Relaxed structures: Fm-3m Cu(111) on R-3 NiTiO3(0001)

4 cells of Cu(111) on 1 of NiTiO3(0001), with [1-10] along [2-1-10]; the film is strained by −0.6% and −0.6% in the plane and +0.4% along its normal. The learned potential PET-MAD placed the film on the substrate, for up to three pairs of terminations. DFT then relaxed up to 6 Å on each side of the interface, with the rest of the substrate held and the rest of the film rigid, and the same atoms of each slab alone.

The interface (Cu24Ni8O24Ti8), relaxed in r2SCAN+rVV10:
64
Lattice="5.0184 0 0 2.5092 4.3461 0 0 0 43.2" pbc="T T F"
Ni 2.508 1.449 7.03
O 4.362 1.4 7.384
O 6.643 3.079 7.385
O 4.046 4.214 7.383
Ti 5.017 2.897 8.218
Ti 2.509 4.346 8.722
O 5.737 1.51 9.591
O 3.458 2.97 9.593
O 5.862 4.214 9.593
Ni 2.509 1.449 10.553
Ni 5.018 2.898 11.078
O 1.69 0.142 12.021
O 4.05 1.392 12.021
O 1.787 2.812 12.021
Ti 0 0 12.815
Ti 2.509 1.449 13.432
O 3.477 0.056 14.226
O 0.819 1.306 14.226
O 3.231 2.983 14.226
Ni 5.018 2.897 15.173
Ni 0 0 15.627
O 4.199 1.591 16.573
O 6.56 2.841 16.573
O 4.297 4.26 16.573
Ti 2.509 1.449 17.368
Ti 5.018 2.897 17.984
O 3.231 0.086 18.779
O 0.968 1.505 18.779
O 3.329 2.755 18.779
Ni 5.019 0.002 19.747
Ni 2.509 1.45 20.179
O 4.28 1.392 21.184
O 6.696 3.028 21.168
O 4.077 4.291 21.182
Ti 5.029 2.893 22.074
Ti 2.516 4.342 22.51
O 5.657 1.516 23.413
O 3.499 3.071 23.439
O 5.938 4.098 23.445
Ni 2.54 1.422 23.656
Cu 3.741 3.592 25.644
Cu 6.235 3.682 25.64
Cu 5.064 1.478 25.65
Cu 2.5 1.472 25.955
Cu 5.016 0.023 27.71
Cu 3.791 2.204 27.817
Cu 6.249 2.221 27.818
Cu 5.008 4.339 27.817
Cu 1.215 0.73 29.853
Cu 3.734 0.728 29.857
Cu 2.479 2.91 29.858
Cu 4.985 2.904 29.895
Cu 2.45 1.442 31.924
Cu 4.96 1.442 31.924
Cu 3.705 3.615 31.924
Cu 6.214 3.615 31.924
Cu 2.445 0 33.964
Cu 4.955 0 33.964
Cu 3.7 2.173 33.964
Cu 6.209 2.173 33.964
Cu 1.191 0.724 36
Cu 3.701 0.724 36
Cu 2.446 2.897 36
Cu 4.955 2.897 36

The strained slab of Fm-3m Cu(111) alone (Cu24), relaxed in r2SCAN+rVV10:
24
Lattice="5.0184 0 0 2.5092 4.3461 0 0 0 24" pbc="T T F"
Cu 2.516 1.488 6.87
Cu 5.025 1.488 6.87
Cu 3.771 3.661 6.87
Cu 6.28 3.661 6.87
Cu 2.517 0.04 8.91
Cu 5.027 0.04 8.91
Cu 3.772 2.213 8.91
Cu 6.281 2.213 8.91
Cu 1.244 0.755 10.965
Cu 3.754 0.755 10.965
Cu 2.499 2.928 10.965
Cu 5.008 2.928 10.965
Cu 2.49 1.473 13.018
Cu 4.999 1.473 13.018
Cu 3.744 3.646 13.018
Cu 6.254 3.646 13.018
Cu 2.485 0.032 15.058
Cu 4.994 0.032 15.058
Cu 3.739 2.205 15.058
Cu 6.249 2.205 15.058
Cu 1.231 0.756 17.095
Cu 3.74 0.756 17.095
Cu 2.486 2.929 17.095
Cu 4.995 2.929 17.095
